Relaxed point defects in Ru2Si3 (Pbcn)

Each is one defect in a periodic cell, named by the atoms that it adds and removes. Nearby atoms may have rearranged, and its site needn't be the most stable one. Unless it was free, the lattice is the bulk crystal's, which may come from another functional.

Si in place of one Ru atom (Ru31Si49, charge -2), loosely relaxed in r2SCAN:
80
Lattice="0 8.9462 -5.5363 0 8.9462 5.5363 11.0841 0 0" pbc="T T T"
Si 1.989 8.394 -5.064
Si 7.1 8.127 -4.921
Ru 2.716 10.645 -4.26
Ru 11.067 9.348 -4.19
Ru 5.527 9.635 -4.153
Ru 8.342 10.556 -4.089
Si 4.07 8.013 -3.347
Si 9.119 8.382 -3.202
Si 0.831 7.126 -3.102
Si 4.698 11.607 -3.145
Si 6.383 6.306 -2.411
Si 10.268 10.798 -2.442
Si 1.974 9.535 -2.314
Si 3.572 14.012 -2.286
Si 3.474 5.035 -2.215
Si 9.681 5.413 -2.171
Si 6.96 9.941 -2.182
Si 9.214 14.091 -1.939
Ru 2.865 2.747 -1.514
Ru 0.063 3.751 -1.534
Ru 2.726 7.293 -1.476
Ru 2.809 11.737 -1.497
Ru 5.562 4.127 -1.4
Ru 5.556 8.275 -1.386
Ru 11.058 8.625 -1.423
Ru 5.507 13.038 -1.381
Ru 8.29 2.789 -1.305
Ru 8.387 7.238 -1.278
Ru 8.251 11.777 -1.273
Ru 11.007 12.724 -1.316
Si 4.076 9.88 -0.606
Si 1.403 14.383 -0.592
Si 1.092 5.671 -0.452
Si 9.08 9.477 -0.479
Si 0.864 1.85 -0.388
Si 7.579 5.005 -0.427
Si 4.744 6.308 -0.339
Si 0.826 10.768 -0.334
Si 7.371 14.01 -0.348
Si 4.712 15.289 -0.279
Si 6.374 2.614 0.281
Si 10.292 6.999 0.338
Si 6.363 11.575 0.333
Si 10.25 16.071 0.312
Si 3.548 3.938 0.392
Si 3.565 12.846 0.44
Si 9.927 3.258 0.517
Si 2.059 8.346 0.508
Si 7.013 8.013 0.589
Si 9.641 12.48 0.641
Ru 2.895 6.15 1.27
Ru 2.734 10.619 1.276
Ru 2.818 15.071 1.308
Ru 5.547 4.809 1.376
Ru 0.019 9.184 1.352
Ru 5.557 9.639 1.385
Ru 5.55 13.775 1.383
Ru 0.004 14.137 1.368
Ru 8.21 6.172 1.529
Ru 8.379 10.601 1.462
Ru 8.265 15.112 1.5
Si 10.747 4.973 1.882
Si 1.687 3.834 2.102
Si 1.56 12.571 2.139
Si 7.533 3.857 2.221
Si 4.1 8.021 2.187
Si 9.113 8.322 2.305
Si 7.555 12.863 2.305
Si 0.837 7.005 2.413
Si 4.731 11.583 2.434
Si 10.3 10.74 3.04
Si 6.319 6.294 3.101
Si 1.996 9.477 3.205
Si 7.024 9.855 3.353
Ru 2.721 7.257 4.073
Ru 0.014 8.589 4.13
Ru 5.535 8.254 4.163
Ru 8.316 7.256 4.272
Si 9.103 9.501 5.016
Si 4.069 9.854 4.956

Si in place of one Ru atom (Ru31Si49, charge -4), loosely relaxed in r2SCAN:
80
Lattice="0 8.9462 -5.5363 0 8.9462 5.5363 11.0841 0 0" pbc="T T T"
Si 1.93 8.338 -5.105
Ru 11.023 9.286 -4.225
Ru 5.572 9.617 -4.129
Si 3.166 10.149 -4.143
Ru 8.361 10.642 -4.079
Si 4.024 8.005 -3.335
Si 9.059 8.374 -3.284
Si 4.686 11.679 -3.157
Si 0.819 7.116 -3.12
Si 10.299 10.821 -2.526
Si 6.352 6.302 -2.448
Si 3.533 5.025 -2.277
Si 2.019 9.555 -2.284
Si 3.578 14.012 -2.285
Si 9.653 5.403 -2.188
Si 7.033 9.83 -2.202
Ru 2.81 2.838 -1.504
Ru 2.715 7.228 -1.453
Ru 5.552 4.103 -1.407
Ru 5.537 8.258 -1.378
Ru 0.021 8.608 -1.417
Ru 2.782 11.811 -1.381
Ru 11.072 12.743 -1.397
Ru 5.552 13.066 -1.387
Ru 8.272 2.766 -1.307
Ru 11.081 3.769 -1.349
Ru 8.356 7.263 -1.325
Ru 8.255 11.712 -1.313
Si 1.51 5.355 -0.605
Si 4.074 9.914 -0.601
Si 1.575 14.223 -0.583
Si 7.521 5.027 -0.493
Si 9.109 9.511 -0.5
Si 7.577 13.965 -0.533
Si 4.7 6.301 -0.331
Si 0.811 10.794 -0.331
Si 4.712 15.253 -0.312
Si 1.067 2.321 0.314
Si 6.353 2.603 0.3
Si 10.274 7.114 0.284
Si 6.371 11.571 0.318
Si 10.26 16.035 0.326
Si 1.98 8.383 0.447
Si 3.518 3.807 0.549
Si 3.541 12.846 0.544
Si 9.528 3.642 0.578
Si 6.959 7.96 0.576
Si 9.614 12.486 0.56
Si 6.937 16.882 0.573
Ru 2.806 6.141 1.294
Ru 2.719 10.591 1.317
Ru 2.817 15.072 1.315
Ru 5.572 4.881 1.358
Ru 11.082 5.194 1.361
Ru 8.283 6.147 1.443
Ru 11.069 9.305 1.351
Ru 5.55 9.626 1.386
Ru 5.549 13.767 1.375
Ru 11.078 14.082 1.383
Ru 8.258 15.055 1.445
Ru 8.374 10.62 1.46
Si 1.635 3.685 2.188
Si 3.968 8.119 2.182
Si 1.414 12.439 2.205
Si 7.525 3.908 2.29
Si 9.097 8.37 2.258
Si 7.535 12.832 2.293
Si 0.844 7.116 2.396
Si 4.732 11.56 2.456
Si 6.353 6.311 3.071
Si 10.309 10.721 3.177
Si 9.766 5.557 3.346
Si 1.858 9.624 3.324
Si 7.105 9.757 3.349
Ru 2.718 7.246 4.061
Ru 5.535 8.242 4.136
Ru 11.047 8.487 4.074
Ru 8.33 7.275 4.211
Si 3.864 9.69 4.804
Si 9.152 9.499 5.09

Si in place of one Ru atom (Ru31Si49, charge +3, atomic moments summing to 0.8 μB), loosely relaxed in r2SCAN:
80
Lattice="0 8.9462 -5.5363 0 8.9462 5.5363 11.0841 0 0" pbc="T T T"
Si 2.01 8.393 -5.062
Si 7.01 8.04 -4.936
Ru 2.697 10.669 -4.251
Ru 0 9.292 -4.179
Ru 5.538 9.633 -4.151
Ru 8.386 10.621 -4.083
Si 4.115 7.981 -3.346
Si 9.099 8.382 -3.238
Si 0.825 7.111 -3.104
Si 4.712 11.58 -3.109
Si 10.288 10.766 -2.458
Si 6.381 6.311 -2.419
Si 3.605 5.049 -2.322
Si 2.012 9.504 -2.31
Si 3.601 14.029 -2.265
Si 9.658 5.424 -2.182
Si 7.002 9.9 -2.192
Si 9.2 14.116 -1.897
Ru 2.81 2.814 -1.496
Ru 0.026 3.765 -1.47
Ru 2.751 7.255 -1.482
Ru 2.803 11.746 -1.473
Ru 11.072 12.765 -1.477
Ru 5.564 4.108 -1.393
Ru 5.558 8.276 -1.387
Ru 0.007 8.584 -1.398
Ru 5.517 13.031 -1.379
Ru 8.289 2.798 -1.32
Ru 8.373 7.264 -1.285
Ru 8.287 11.79 -1.302
Si 1.633 5.26 -0.66
Si 4.059 0.933 -0.578
Si 4.105 9.901 -0.596
Si 1.443 14.377 -0.6
Si 9.085 9.514 -0.494
Si 7.552 5.026 -0.448
Si 0.835 1.836 -0.347
Si 4.759 6.318 -0.325
Si 0.823 10.79 -0.344
Si 7.359 14.019 -0.348
Si 4.707 15.299 -0.286
Si 6.375 2.6 0.285
Si 6.363 11.566 0.327
Si 10.254 16.066 0.298
Si 3.619 3.884 0.425
Si 10.171 7.177 0.371
Si 9.809 3.361 0.472
Si 2.03 8.365 0.452
Si 3.566 12.847 0.455
Si 6.998 8.01 0.592
Si 9.61 12.508 0.613
Ru 2.851 6.105 1.282
Ru 0.003 9.251 1.35
Ru 2.724 10.617 1.281
Ru 0 14.12 1.345
Ru 2.815 15.086 1.293
Ru 5.56 4.825 1.38
Ru 5.549 9.63 1.384
Ru 5.543 13.784 1.387
Ru 8.256 6.146 1.523
Ru 8.37 10.623 1.452
Ru 8.266 15.108 1.494
Si 10.626 5.176 1.79
Si 1.53 12.549 2.116
Si 1.687 3.802 2.193
Si 7.506 3.85 2.242
Si 4.097 8.008 2.172
Si 9.08 8.391 2.338
Si 7.541 12.862 2.295
Si 0.892 7.112 2.355
Si 4.723 11.567 2.443
Si 10.276 10.754 3.048
Si 6.317 6.312 3.102
Si 1.995 9.506 3.224
Si 7 9.877 3.348
Ru 2.719 7.268 4.055
Ru 11.075 8.583 4.113
Ru 5.524 8.271 4.159
Ru 8.308 7.27 4.268
Si 9.077 9.496 5.035

Si in place of one Ru atom (Ru31Si49, charge +1, atomic moments summing to 0.7 μB), relaxed in r2SCAN:
80
Lattice="0 8.9462 -5.5363 0 8.9462 5.5363 11.0841 0 0" pbc="T T T"
Si 2.01 8.404 -5.067
Si 7.02 8.049 -4.938
Ru 2.694 10.671 -4.251
Ru 0.003 9.313 -4.182
Ru 5.539 9.637 -4.154
Ru 8.396 10.633 -4.088
Si 4.113 7.984 -3.347
Si 9.104 8.397 -3.243
Si 0.831 7.128 -3.12
Si 4.708 11.591 -3.124
Si 6.382 6.306 -2.418
Si 10.292 10.783 -2.449
Si 3.558 5.041 -2.287
Si 2.011 9.513 -2.309
Si 3.577 14.009 -2.27
Si 9.686 5.448 -2.185
Si 7.021 9.893 -2.197
Si 9.24 14.119 -1.905
Ru 2.831 2.79 -1.508
Ru 0.037 3.755 -1.539
Ru 2.741 7.264 -1.48
Ru 2.817 11.734 -1.474
Ru 5.561 4.119 -1.394
Ru 5.559 8.273 -1.388
Ru 0.002 8.603 -1.415
Ru 11.069 12.747 -1.394
Ru 5.517 13.037 -1.382
Ru 8.283 2.795 -1.314
Ru 8.377 7.272 -1.297
Ru 8.279 11.788 -1.29
Si 1.45 5.38 -0.612
Si 4.108 9.897 -0.597
Si 1.417 14.408 -0.59
Si 7.57 5.019 -0.451
Si 9.093 9.498 -0.48
Si 0.837 1.85 -0.372
Si 7.377 14.011 -0.358
Si 4.747 6.311 -0.33
Si 0.831 10.771 -0.335
Si 4.711 15.286 -0.293
Si 6.38 2.612 0.286
Si 10.228 7.09 0.305
Si 6.367 11.569 0.327
Si 10.248 16.075 0.303
Si 3.562 3.908 0.421
Si 9.877 3.387 0.458
Si 2.029 8.35 0.474
Si 3.565 12.848 0.454
Si 7.002 7.999 0.59
Si 9.621 12.498 0.63
Ru 2.845 6.112 1.283
Ru 0.002 9.216 1.347
Ru 2.73 10.61 1.28
Ru 0.002 14.131 1.346
Ru 2.822 15.086 1.296
Ru 5.544 4.816 1.379
Ru 5.555 9.628 1.384
Ru 5.545 13.78 1.386
Ru 8.24 6.147 1.525
Ru 8.37 10.614 1.454
Ru 8.261 15.112 1.492
Si 10.667 5.184 1.804
Si 1.536 12.546 2.109
Si 1.617 3.772 2.217
Si 7.517 3.861 2.242
Si 4.095 8.007 2.172
Si 9.093 8.355 2.31
Si 7.547 12.865 2.3
Si 0.862 7.091 2.398
Si 4.73 11.571 2.442
Si 10.276 10.739 3.043
Si 6.322 6.302 3.099
Si 1.998 9.497 3.219
Si 7.017 9.86 3.352
Ru 2.722 7.265 4.06
Ru 0.001 8.6 4.126
Ru 5.526 8.263 4.157
Ru 8.312 7.269 4.267
Si 9.084 9.506 5.03
Si 4.065 9.879 4.957

Si in place of one Ru atom (Ru31Si49, charge +5, atomic moments summing to 0.8 μB), relaxed in r2SCAN:
80
Lattice="0 8.9462 -5.5363 0 8.9462 5.5363 11.0841 0 0" pbc="T T T"
Si 2.374 8.353 -4.97
Ru 5.494 9.598 -4.151
Ru 2.644 10.656 -4.221
Si 0.315 9.271 -4.133
Ru 8.342 10.665 -4.073
Si 4.375 7.675 -3.331
Si 8.915 8.443 -3.254
Si 4.683 11.602 -3.129
Si 0.872 6.838 -2.917
Si 10.18 10.827 -2.484
Si 6.398 6.29 -2.367
Si 3.517 5.018 -2.254
Si 3.58 14 -2.319
Si 9.53 5.312 -2.201
Si 2.242 9.493 -2.173
Si 6.869 10.046 -2.187
Si 9.504 14.237 -2.232
Ru 11.07 8.668 -1.629
Ru 2.812 2.806 -1.452
Ru 2.796 11.785 -1.454
Ru 11.073 3.79 -1.371
Ru 5.531 4.127 -1.381
Ru 2.717 7.255 -1.449
Ru 5.542 8.307 -1.368
Ru 11.072 12.733 -1.415
Ru 5.532 13.04 -1.379
Ru 8.26 2.826 -1.314
Ru 8.379 7.271 -1.311
Ru 8.254 11.796 -1.312
Si 4.15 1.048 -0.584
Si 1.451 5.395 -0.554
Si 4.242 10.08 -0.569
Si 1.579 14.212 -0.586
Si 7.518 5.039 -0.455
Si 9.055 9.513 -0.536
Si 7.514 14.001 -0.462
Si 0.853 1.871 -0.381
Si 0.83 10.763 -0.388
Si 4.726 15.225 -0.398
Si 4.709 6.348 -0.294
Si 10.245 15.685 0.004
Si 6.342 2.635 0.32
Si 10.27 7.162 0.278
Si 6.374 11.618 0.356
Si 3.532 3.944 0.464
Si 2.034 8.39 0.52
Si 3.559 12.838 0.519
Si 9.583 3.619 0.593
Si 7.025 8.054 0.571
Si 9.741 12.335 0.582
Si 6.858 16.832 0.562
Ru 2.79 6.155 1.314
Ru 2.725 10.608 1.316
Ru 2.836 15.062 1.318
Ru 5.512 4.839 1.39
Ru 11.062 5.231 1.381
Ru 11.077 9.311 1.361
Ru 5.541 9.647 1.392
Ru 8.355 10.619 1.444
Ru 5.551 13.843 1.387
Ru 0.004 14.053 1.377
Ru 8.253 6.169 1.45
Ru 8.279 15.154 1.453
Si 1.514 3.697 2.178
Si 4.039 8.055 2.189
Si 1.377 12.364 2.18
Si 7.491 3.934 2.279
Si 9.059 8.394 2.251
Si 7.556 12.879 2.258
Si 0.784 7.143 2.5
Si 4.72 11.591 2.46
Si 6.354 6.353 3.047
Si 10.228 10.768 3.122
Si 2 9.484 3.283
Si 6.956 9.932 3.342
Ru 2.706 7.255 4.082
Ru 5.519 8.285 4.141
Ru 8.338 7.277 4.208
Ru 11.055 8.643 4.333
Si 8.936 9.507 5.026

Si in place of one Ru atom (Ru31Si49, charge -1, atomic moments summing to 0.7 μB), loosely relaxed in r2SCAN:
80
Lattice="0 8.9462 -5.5363 0 8.9462 5.5363 11.0841 0 0" pbc="T T T"
Si 1.998 8.395 -5.064
Si 7.086 8.113 -4.927
Ru 2.708 10.651 -4.254
Ru 11.078 9.335 -4.191
Ru 5.535 9.635 -4.152
Ru 8.369 10.594 -4.089
Si 4.084 8 -3.345
Si 9.118 8.389 -3.214
Si 0.831 7.124 -3.112
Si 4.697 11.604 -3.145
Si 6.379 6.303 -2.413
Si 10.28 10.783 -2.441
Si 1.992 9.522 -2.313
Si 3.57 14.004 -2.274
Si 3.478 5.029 -2.217
Si 9.667 5.407 -2.184
Si 6.968 9.938 -2.189
Si 9.219 14.092 -1.897
Ru 2.86 2.746 -1.511
Ru 0.054 3.756 -1.538
Ru 2.722 7.286 -1.471
Ru 2.816 11.731 -1.483
Ru 5.56 4.125 -1.4
Ru 5.556 8.271 -1.387
Ru 11.064 8.627 -1.43
Ru 11.041 12.729 -1.357
Ru 5.512 13.03 -1.384
Ru 8.289 2.791 -1.311
Ru 8.387 7.244 -1.283
Ru 8.264 11.78 -1.28
Si 4.089 9.881 -0.599
Si 1.411 14.389 -0.588
Si 1.092 5.666 -0.481
Si 9.078 9.476 -0.479
Si 0.859 1.854 -0.385
Si 7.572 5.009 -0.437
Si 4.731 6.303 -0.337
Si 0.834 10.763 -0.335
Si 7.365 14.008 -0.342
Si 4.715 15.287 -0.275
Si 6.372 2.614 0.28
Si 10.285 7.036 0.307
Si 6.367 11.567 0.335
Si 10.25 16.074 0.312
Si 3.528 3.931 0.4
Si 9.922 3.326 0.486
Si 2.057 8.344 0.511
Si 3.566 12.841 0.451
Si 7.005 7.987 0.589
Si 9.653 12.466 0.636
Ru 2.862 6.128 1.28
Ru 0.014 9.191 1.347
Ru 2.735 10.612 1.278
Ru 2.821 15.069 1.309
Ru 5.542 4.811 1.376
Ru 5.56 9.623 1.386
Ru 5.55 13.77 1.383
Ru 0.005 14.13 1.354
Ru 8.241 6.148 1.531
Ru 8.381 10.602 1.46
Ru 8.263 15.115 1.499
Si 10.697 5.103 1.874
Si 1.562 12.567 2.138
Si 1.638 3.798 2.168
Si 7.525 3.855 2.23
Si 4.113 7.99 2.181
Si 9.112 8.332 2.311
Si 7.556 12.861 2.299
Si 0.839 7.04 2.427
Si 4.734 11.571 2.44
Si 10.297 10.738 3.044
Si 6.327 6.287 3.105
Si 2.003 9.48 3.212
Si 7.023 9.854 3.353
Ru 2.725 7.255 4.072
Ru 0.013 8.597 4.131
Ru 5.535 8.25 4.162
Ru 8.317 7.258 4.273
Si 9.1 9.504 5.021
Si 4.063 9.848 4.958

Si in place of one Ru atom (Ru31Si49, charge -3, atomic moments summing to 0.7 μB), loosely relaxed in r2SCAN:
80
Lattice="0 8.9462 -5.5363 0 8.9462 5.5363 11.0841 0 0" pbc="T T T"
Si 1.922 8.381 -5.131
Ru 11.035 9.314 -4.218
Ru 5.596 9.607 -4.121
Si 3.235 10.168 -4.133
Ru 8.366 10.64 -4.076
Si 4.088 7.976 -3.319
Si 9.073 8.376 -3.282
Si 0.828 7.136 -3.132
Si 4.731 11.65 -3.114
Si 10.288 10.821 -2.504
Si 6.355 6.298 -2.446
Si 3.526 5.02 -2.288
Si 2.026 9.544 -2.296
Si 3.577 13.998 -2.283
Si 9.649 5.417 -2.194
Si 7.051 9.817 -2.192
Ru 2.8 2.824 -1.51
Ru 2.716 7.235 -1.456
Ru 11.074 3.782 -1.364
Ru 5.545 4.099 -1.403
Ru 5.542 8.249 -1.368
Ru 0.017 8.611 -1.418
Ru 2.788 11.805 -1.386
Ru 11.076 12.747 -1.391
Ru 5.556 13.065 -1.377
Ru 8.27 2.767 -1.31
Ru 8.356 7.268 -1.324
Ru 8.257 11.712 -1.306
Si 1.484 5.383 -0.613
Si 4.085 9.916 -0.597
Si 1.57 14.238 -0.577
Si 7.519 5.024 -0.501
Si 9.109 9.513 -0.494
Si 7.58 13.968 -0.531
Si 4.694 6.282 -0.327
Si 0.813 10.791 -0.334
Si 4.719 15.253 -0.316
Si 1.006 2.364 0.286
Si 6.359 2.596 0.299
Si 10.266 7.118 0.286
Si 6.371 11.572 0.326
Si 10.26 16.044 0.325
Si 1.983 8.385 0.446
Si 3.533 12.856 0.546
Si 9.514 3.648 0.574
Si 3.481 3.76 0.552
Si 6.966 7.965 0.583
Si 9.611 12.498 0.568
Si 6.96 16.889 0.563
Ru 2.791 6.123 1.298
Ru 2.718 10.595 1.311
Ru 2.826 15.105 1.31
Ru 5.54 4.834 1.37
Ru 11.069 5.196 1.358
Ru 8.267 6.136 1.441
Ru 11.071 9.3 1.352
Ru 5.548 9.623 1.385
Ru 5.545 13.771 1.381
Ru 0.002 14.095 1.38
Ru 8.263 15.057 1.444
Ru 8.373 10.621 1.462
Si 1.596 3.681 2.207
Si 3.978 8.101 2.172
Si 1.401 12.431 2.198
Si 7.522 3.901 2.295
Si 9.091 8.372 2.257
Si 7.534 12.834 2.292
Si 0.837 7.114 2.401
Si 4.728 11.561 2.455
Si 6.351 6.297 3.065
Si 10.306 10.725 3.172
Si 9.759 5.552 3.349
Si 1.856 9.617 3.304
Si 7.096 9.767 3.349
Ru 2.725 7.248 4.055
Ru 5.54 8.234 4.126
Ru 11.052 8.493 4.082
Ru 8.334 7.274 4.207
Si 3.872 9.682 4.787
Si 9.153 9.503 5.089

One Si vacancy (Ru64Si95, charge -4), relaxed in r2SCAN:
159
Lattice="0 -8.9462 -11.0726 0 8.9462 -11.0726 11.0841 -8.9462 0" pbc="T T T"
Ru 11.039 -8.58 -20.803
Ru 5.55 -4.109 -20.758
Ru 2.809 -2.796 -20.836
Ru 8.352 -7.267 -20.693
Si 7.536 -5.042 -19.855
Si 0.876 -1.742 -19.694
Si 10.308 -7.163 -19.034
Si 3.594 -3.881 -18.893
Si 7.02 -8.022 -18.8
Ru 2.766 -1.742 -18.053
Ru 11.055 -9.328 -17.964
Ru 5.562 -4.845 -17.992
Ru 8.284 -6.158 -17.919
Si 3.811 0.772 -17.341
Si 1.489 -3.557 -17.187
Si 9.077 -8.392 -17.098
Si 7.562 -3.918 -17.097
Si 0.925 1.696 -17.11
Si 4.734 -2.621 -16.918
Si 10.271 -10.777 -16.278
Si 6.378 -6.315 -16.289
Si 1.908 -0.576 -16.231
Si 3.557 -5.028 -16.135
Si 6.971 -0.932 -16.057
Si 7.002 -9.876 -16.023
Si 9.772 -5.57 -16.032
Ru 2.726 -7.26 -15.3
Ru 2.808 -2.803 -15.284
Ru 2.735 1.651 -15.3
Ru 11.08 -12.732 -15.218
Ru 8.268 -11.737 -15.152
Ru 5.545 -8.26 -15.22
Ru 5.547 -4.116 -15.225
Ru 8.255 -2.775 -15.155
Ru -0.001 0.379 -15.206
Ru 5.536 0.687 -15.234
Ru 0.006 5.124 -15.229
Ru 8.364 -7.279 -15.146
Si 1.508 -5.35 -14.419
Si 3.972 -0.827 -14.44
Si 1.399 3.441 -14.424
Si 9.098 -9.513 -14.312
Si 7.563 -5.027 -14.341
Si 4.728 -6.297 -14.172
Si 0.824 -1.826 -14.16
Si 4.729 2.619 -14.154
Si 6.353 -11.583 -13.498
Si 10.259 -7.116 -13.48
Si 6.353 -2.615 -13.536
Si 2.005 -8.378 -13.357
Si 3.575 -3.893 -13.358
Si 1.962 0.575 -13.364
Si 9.607 -12.507 -13.262
Si 6.995 -7.995 -13.25
Si 9.613 -3.551 -13.287
Si 7.006 0.917 -13.297
Ru 5.542 -9.617 -12.453
Ru 2.823 -6.129 -12.534
Ru 0.007 -5.155 -12.46
Ru 5.553 -4.831 -12.459
Ru 2.722 -1.673 -12.528
Ru 5.538 -0.677 -12.461
Ru 2.818 2.792 -12.53
Ru 8.36 -10.632 -12.373
Ru 11.075 -9.303 -12.443
Ru 8.27 -6.142 -12.38
Ru 8.366 -1.673 -12.392
Ru -0.001 3.799 -12.443
Si 4.122 -7.959 -11.656
Si 7.536 -12.862 -11.551
Si 7.53 -3.895 -11.565
Si 1.519 -3.594 -11.627
Si 4.051 0.907 -11.644
Si 1.465 5.417 -11.639
Si 9.077 -8.392 -11.535
Si 9.12 0.567 -11.547
Si 0.832 -7.114 -11.402
Si 4.732 -2.627 -11.396
Si 0.816 1.857 -11.363
Si 4.704 -11.54 -11.347
Si 10.272 -1.815 -10.754
Si 6.366 2.633 -10.759
Si 10.281 -10.804 -10.729
Si 6.354 -6.287 -10.711
Si 1.983 -9.488 -10.586
Si 1.985 -0.566 -10.581
Si 3.559 3.928 -10.604
Si 9.635 -14.367 -10.5
Si 6.975 -9.903 -10.47
Si 9.579 -5.336 -10.477
Si 3.516 -5.06 -10.528
Si 7.023 -0.903 -10.512
Ru 2.754 -7.31 -9.792
Ru 2.842 -2.758 -9.769
Ru 2.723 1.696 -9.759
Ru 5.544 -8.249 -9.689
Ru 5.543 -4.112 -9.693
Ru 0.025 -3.828 -9.676
Ru 0.002 0.352 -9.681
Ru 5.542 0.691 -9.689
Ru 0.004 5.188 -9.688
Ru 8.276 -11.748 -9.612
Ru 8.365 -7.253 -9.61
Ru 8.27 -2.794 -9.619
Si 1.35 -5.633 -8.865
Si 4.078 -0.91 -8.874
Si 1.54 3.644 -8.876
Si 3.759 -9.516 -8.794
Si 9.086 -9.502 -8.783
Si 7.543 -5.015 -8.765
Si 9.081 -0.561 -8.793
Si 4.66 -6.34 -8.559
Si 0.832 -1.878 -8.595
Si 4.728 2.643 -8.631
Si 6.342 -11.554 -7.989
Si 10.264 -7.089 -7.989
Si 6.366 -2.633 -7.982
Si 3.555 -3.913 -7.859
Si 1.982 0.567 -7.83
Si 9.614 -12.524 -7.718
Si 6.951 -7.97 -7.725
Si 9.77 -3.367 -7.718
Ru 2.818 -6.041 -6.958
Ru 2.732 -1.673 -6.994
Ru 2.822 2.795 -6.994
Ru 11.082 -14.122 -6.919
Ru 5.534 -9.617 -6.928
Ru 11.082 -5.135 -6.926
Ru 5.559 -4.814 -6.922
Ru 8.34 -1.669 -6.852
Ru 5.544 -0.676 -6.918
Ru 0.002 -0.358 -6.923
Ru 8.369 -10.635 -6.85
Ru 8.26 -6.165 -6.845
Si 1.614 -3.706 -6.112
Si 4.06 0.913 -6.11
Si 9.086 -8.389 -6.03
Si 7.565 -3.913 -6.039
Si 4.725 -2.642 -5.872
Si 0.814 1.851 -5.865
Si 10.275 -10.816 -5.235
Si 6.334 -6.337 -5.246
Si 1.981 -0.567 -5.061
Si 9.604 -5.378 -4.975
Si 3.572 -5.052 -5.007
Ru 2.828 -2.77 -4.223
Ru 0 0.36 -4.167
Ru 8.365 -7.259 -4.087
Ru 5.548 -4.099 -4.143
Si 9.092 -9.508 -3.272
Si 7.529 -5.046 -3.269
Si 4.069 -0.914 -3.336
Si 0.82 -1.854 -3.106
Si 10.271 -7.102 -2.462
Si 3.543 -3.905 -2.287
Ru 2.716 -1.676 -1.456
Ru 5.537 -4.827 -1.381
Ru 0.003 -0.355 -1.418
Ru 8.266 -6.148 -1.319
